Relaxed crystal structures

PdCrSbO6 (P42nm), relaxed in r2SCAN+U:
{"group": "P4_2nm", "cell": {"a": 4.572, "c": 9.241}, "sites": [["Pd", "2a", 0, 0, 0], ["Cr", "2a", 0, 0, 0.333], ["Sb", "2a", 0, 0, 0.6658], ["O", "4c", 0.1925, 0.1925, 0.1689], ["O", "4c", 0.1924, 0.1924, 0.4993], ["O", "4c", 0.1946, 0.1946, 0.8315]]}

SmCrTeO6 (P-31c), relaxed in r2SCAN+U:
{"group": "P-31c", "cell": {"a": 5.144, "c": 10.007}, "sites": [["Sm", "2b", 0, 0, 0], ["Cr", "2c", "1/3", "2/3", 0.25], ["Te", "2d", "2/3", "1/3", 0.25], ["O", "12i", 0.009, 0.3702, 0.6427]]}

SmCrTeO6 (P-31c), relaxed in PBE0:
{"group": "P-31c", "cell": {"a": 5.129, "c": 10.014}, "sites": [["Sm", "2b", 0, 0, 0], ["Cr", "2c", "1/3", "2/3", 0.25], ["Te", "2d", "2/3", "1/3", 0.25], ["O", "12i", 0.0095, 0.3705, 0.6436]]}

PdCr2O6 (Pnnm), relaxed in r2SCAN+U:
{"group": "Pnnm", "cell": {"a": 4.496, "b": 5.086, "c": 8.097}, "sites": [["Pd", "2a", 0, 0, 0], ["Cr", "4f", 0, 0.5, 0.1884], ["O", "4g", 0.1988, 0.3447, 0], ["O", "8h", 0.2382, 0.8257, 0.1751]]}

PdCr2O6 (P42/mnm), relaxed in r2SCAN+U:
{"group": "P4_2/mnm", "cell": {"a": 4.449, "c": 8.943}, "sites": [["Pd", "2a", 0, 0, 0], ["Cr", "4e", 0, 0, 0.3342], ["O", "4f", 0.3117, 0.3117, 0], ["O", "8j", 0.3003, 0.3003, 0.328]]}
